Relaxed point defects in Nb3Fe3Al2 (C2/c)

Each is one defect in a periodic cell, named by the atoms that it adds and removes. Nearby atoms may have rearranged, and its site needn't be the most stable one. Unless it was free, the lattice is the bulk crystal's, which may come from another functional.

One Nb vacancy (Al24Fe36Nb35), relaxed in r2SCAN:
95
Lattice="-9.915 0 -0.0249 -9.9092 0 8.1649 19.83 17.2773 0.0498" pbc="T T T"
Nb -2.479 4.32 -0.006
Al 2.479 4.319 0.006
Fe 0.008 8.622 0.014
Al 4.963 8.634 0.015
Al 7.436 12.958 0.019
Nb 12.394 12.958 0.031
Nb -7.413 1.449 0.469
Nb -2.492 1.425 0.474
Nb 0.032 5.734 0.527
Nb 2.465 10.033 0.503
Nb 7.464 10.065 0.534
Nb 9.9 14.408 0.543
Nb 14.894 14.407 0.531
Nb 4.942 5.769 0.579
Al -9.903 1.526 1.998
Al -4.953 1.537 2.006
Fe 6.166 12.261 2.022
Fe 8.713 12.264 2.022
Fe 7.479 14.423 2.021
Fe -6.193 3.646 2.099
Fe -3.768 3.646 2.086
Fe -1.196 3.637 2.083
Fe -2.52 5.772 2.096
Fe 3.731 7.795 2.069
Fe 6.189 7.824 2.053
Al -1.301 7.863 2.053
Al 1.321 7.861 2.065
Al 0.003 10.147 2.061
Al 4.955 10.134 2.069
Fe 3.749 12.259 2.101
Fe 11.119 12.265 2.126
Fe 12.358 14.422 2.116
Fe 8.69 16.485 2.095
Fe 11.151 16.491 2.054
Al 13.565 16.536 2.071
Al 16.187 16.534 2.081
Fe 1.248 3.65 2.156
Fe 2.52 5.717 2.172
Nb -7.398 1.433 3.574
Nb -12.415 1.456 3.555
Nb -4.975 5.747 3.612
Nb 0.027 5.754 3.623
Nb -2.467 10.033 3.609
Nb 2.458 10.064 3.603
Nb 4.939 14.4 3.6
Nb 9.935 14.414 3.592
Al -9.896 0.024 4.066
Fe -4.949 0.019 4.07
Al -2.476 4.319 4.089
Al -4.971 8.615 4.087
Fe -0.002 8.62 4.108
Al 2.482 12.958 4.101
Nb 7.439 12.958 4.114
Nb -9.892 2.891 4.541
Nb -4.979 2.884 4.554
Nb -2.451 7.183 4.597
Nb 2.447 7.205 4.603
Nb 0.025 11.516 4.603
Nb 4.943 11.502 4.636
Nb 7.431 15.883 4.594
Nb 12.42 15.852 4.624
Fe -7.471 2.921 6.006
Fe -6.199 4.989 6.021
Al -16.188 0.778 6.087
Al -13.566 0.775 6.1
Fe -11.141 0.814 6.125
Fe -8.683 0.844 6.109
Fe -12.346 2.867 6.057
Fe -11.099 4.992 6.067
Fe -8.674 4.993 6.053
Fe -3.756 5.002 6.094
Fe -6.188 9.425 6.148
Fe -3.727 9.43 6.108
Al -1.308 9.382 6.147
Fe 2.52 11.494 6.111
Fe 1.215 13.657 6.102
Fe 3.76 13.651 6.101
Al 4.96 15.769 6.142
Al -4.963 7.113 6.155
Al 0.001 7.102 6.171
Al 1.313 9.38 6.157
Fe -2.515 11.493 6.182
Fe -1.202 13.655 6.181
Fe 6.165 13.652 6.205
Al 9.923 15.782 6.159
Nb -14.898 2.905 7.625
Nb -9.894 2.87 7.599
Nb -7.453 7.189 7.683
Nb -2.46 7.214 7.703
Nb -4.936 11.508 7.66
Nb -0.016 11.509 7.696
Nb 2.498 15.883 7.699
Nb 7.415 15.851 7.693
Fe -14.875 0.017 8.139
Al -9.915 0.004 8.162

One Fe vacancy (Al24Fe35Nb36, net moment 1.8 μB), relaxed in r2SCAN:
95
Lattice="-9.915 0 -0.0249 -9.9092 0 8.1649 19.83 17.2773 0.0498" pbc="T T T"
Nb -2.487 4.296 0.008
Fe 0.011 8.62 0.039
Al 4.955 8.626 0.045
Nb 12.392 12.943 0.042
Al 7.437 12.952 0.028
Nb -2.493 1.403 0.466
Nb -7.417 1.45 0.459
Nb -0.016 5.72 0.523
Nb 4.959 5.749 0.547
Nb 2.468 10.001 0.543
Nb 9.902 14.401 0.541
Nb 14.889 14.4 0.531
Nb 7.465 10.064 0.554
Fe 1.185 3.615 1.935
Fe -6.135 3.661 1.915
Al -9.929 1.494 2
Al -4.955 1.524 2.015
Fe 6.166 12.262 2.032
Fe 8.721 12.254 2.032
Fe 7.478 14.415 2.025
Fe 11.143 16.472 2.038
Fe -3.755 3.629 2.096
Fe -1.206 3.618 2.096
Fe -2.519 5.771 2.102
Al 1.357 7.733 2.102
Fe 3.756 7.691 2.107
Fe 6.185 7.834 2.071
Al -1.3 7.876 2.065
Al 0.023 10.123 2.082
Al 4.965 10.139 2.083
Fe 11.125 12.249 2.139
Fe 3.752 12.256 2.111
Fe 12.362 14.417 2.12
Fe 8.686 16.473 2.092
Al 13.555 16.539 2.069
Al 16.18 16.523 2.077
Nb -7.415 1.498 3.548
Nb -12.42 1.427 3.555
Nb -4.877 5.784 3.612
Nb -2.46 10.038 3.62
Nb 2.454 10.059 3.604
Nb 4.937 14.398 3.597
Nb 9.937 14.406 3.592
Nb -0.091 5.794 3.67
Nb -7.465 4.578 3.798
Al -9.889 0.02 4.061
Fe -4.956 0.013 4.065
Al -2.48 4.295 4.099
Al -4.952 8.638 4.105
Fe 0.012 8.619 4.127
Al 2.482 12.957 4.11
Nb 7.443 12.955 4.122
Nb -9.899 2.907 4.546
Nb -4.97 2.91 4.556
Nb -2.451 7.184 4.62
Nb 0.029 11.513 4.615
Nb 4.945 11.502 4.647
Nb 7.428 15.873 4.589
Nb 12.422 15.857 4.616
Nb 2.482 7.298 4.713
Fe -7.458 2.923 6.027
Al -16.191 0.775 6.07
Al -13.569 0.763 6.095
Fe -11.144 0.808 6.118
Fe -8.686 0.835 6.102
Fe -12.346 2.853 6.064
Fe -11.12 5.005 6.083
Fe -8.693 5.01 6.102
Fe -6.19 5.024 6.094
Fe -3.749 5.003 6.103
Fe -3.723 9.447 6.141
Fe 2.531 11.496 6.12
Fe 3.756 13.648 6.11
Fe 1.214 13.653 6.11
Al 4.956 15.765 6.139
Al -4.928 7.127 6.165
Al -0.003 7.116 6.199
Fe -6.19 9.412 6.175
Al -1.308 9.387 6.162
Al 1.301 9.41 6.189
Fe -2.511 11.497 6.193
Fe -1.199 13.65 6.19
Fe 6.161 13.646 6.212
Al 9.92 15.777 6.152
Nb -14.91 2.881 7.621
Nb -9.881 2.861 7.597
Nb -7.452 7.212 7.635
Nb -2.457 7.207 7.732
Nb -4.942 11.499 7.677
Nb -0.013 11.501 7.722
Nb 7.412 15.837 7.692
Nb 2.497 15.875 7.695
Fe -14.876 0.007 8.134
Al -7.433 4.351 8.149
Al 9.912 17.269 8.202

One Al vacancy (Al23Fe36Nb36, net moment 1 μB), relaxed in r2SCAN:
95
Lattice="-9.915 0 -0.0249 -9.9092 0 8.1649 19.83 17.2773 0.0498" pbc="T T T"
Fe -4.957 0 -0.012
Al 4.957 8.639 0.012
Fe 9.915 8.639 0.025
Al 7.426 12.958 0.032
Nb 12.393 12.971 0.043
Nb -7.38 1.432 0.465
Nb -2.505 1.392 0.471
Nb 0.021 5.748 0.492
Nb 4.944 5.762 0.528
Nb 2.466 10.049 0.5
Nb 7.463 10.081 0.533
Nb 14.891 14.41 0.541
Nb 9.893 14.363 0.595
Al -9.911 1.432 1.889
Fe 11.123 16.482 1.911
Al -4.952 1.511 2.033
Fe -6.155 3.621 1.973
Fe 1.21 3.584 1.982
Fe 2.515 5.771 2.001
Fe 6.191 7.83 2.039
Al -1.308 7.882 2.038
Fe 6.16 12.272 2.033
Fe 8.707 12.27 2.037
Fe 7.482 14.419 2.041
Fe 8.703 16.475 1.982
Fe -3.749 3.62 2.078
Fe -1.2 3.584 2.074
Fe -2.508 5.769 2.071
Fe 3.73 7.828 2.078
Al 1.313 7.882 2.051
Al 4.958 10.146 2.062
Al 0.001 10.16 2.052
Fe 3.748 12.271 2.111
Fe 11.115 12.273 2.141
Fe 12.333 14.427 2.137
Al 13.559 16.518 2.092
Al 16.184 16.517 2.118
Nb -12.4 1.435 3.547
Nb -7.429 1.405 3.56
Nb -4.939 5.762 3.554
Nb -0.02 5.756 3.582
Nb -2.464 10.046 3.602
Nb 2.455 10.081 3.598
Nb 4.935 14.401 3.612
Nb 9.931 14.407 3.658
Al -9.912 0 4.07
Fe -4.955 0 4.082
Nb -7.433 4.312 4.061
Al -2.471 4.314 4.075
Fe 0.003 8.639 4.095
Al 4.96 8.639 4.107
Al 2.477 12.963 4.115
Nb 7.438 12.965 4.129
Nb -9.925 2.87 4.532
Nb -4.929 2.876 4.578
Nb -2.449 7.196 4.592
Nb 2.469 7.231 4.587
Nb 0.026 11.522 4.608
Nb 4.945 11.515 4.636
Nb 12.406 15.842 4.643
Nb 7.435 15.872 4.63
Fe -11.109 5.004 6.049
Al -16.179 0.76 6.072
Al -13.553 0.759 6.097
Fe -12.328 2.85 6.053
Fe -7.477 2.859 6.149
Fe -3.742 5.006 6.079
Al -4.953 7.131 6.128
Al 0.004 7.118 6.138
Fe -3.724 9.449 6.112
Al -1.307 9.395 6.138
Fe 2.514 11.508 6.119
Fe 1.206 13.693 6.116
Fe 3.755 13.657 6.112
Fe -8.698 0.802 6.208
Fe -8.701 5.007 6.152
Fe -6.154 5.006 6.156
Fe -6.185 9.447 6.15
Al 1.314 9.396 6.152
Fe -2.509 11.506 6.189
Fe -1.205 13.693 6.208
Fe 6.161 13.656 6.217
Al 4.958 15.767 6.156
Fe -11.117 0.795 6.279
Al 9.917 15.845 6.301
Nb -14.885 2.867 7.648
Nb -9.887 2.914 7.595
Nb -7.457 7.196 7.657
Nb -2.46 7.228 7.69
Nb -4.938 11.516 7.661
Nb -0.016 11.529 7.698
Nb 7.386 15.845 7.724
Nb 2.511 15.886 7.718
Nb -12.387 4.306 8.147
Al -7.421 4.32 8.157
